Relaxed crystal structures

N2S3Cl2 (P21), relaxed in r2SCAN+D4:
{"group": "P2_1", "cell": {"a": 6.413, "b": 9.695, "c": 5.622, "beta": 115.45}, "sites": [["S", "2a", 0.0398, 0, 0.5899], ["S", "2a", 0.1787, -0.0537, -0.0015], ["S", "2a", 0.5031, 0.0605, -0.143], ["N", "2a", 0.2713, 0.0449, 0.5816], ["N", "2a", 0.4281, 0.0171, 0.0738], ["Cl", "2a", 0.8473, 0.192, 0.5697], ["Cl", "2a", 0.7048, 0.853, 0.757]]}

SBrCl3 (I-43m), relaxed in r2SCAN+D4:
{"group": "I-43m", "cell": {"a": 10.457}, "sites": [["S", "8c", 0.142, 0.142, 0.142], ["Br", "8c", 0.8744, 0.8744, 0.8744], ["Cl", "24g", 0.1293, 0.1293, 0.3418]]}
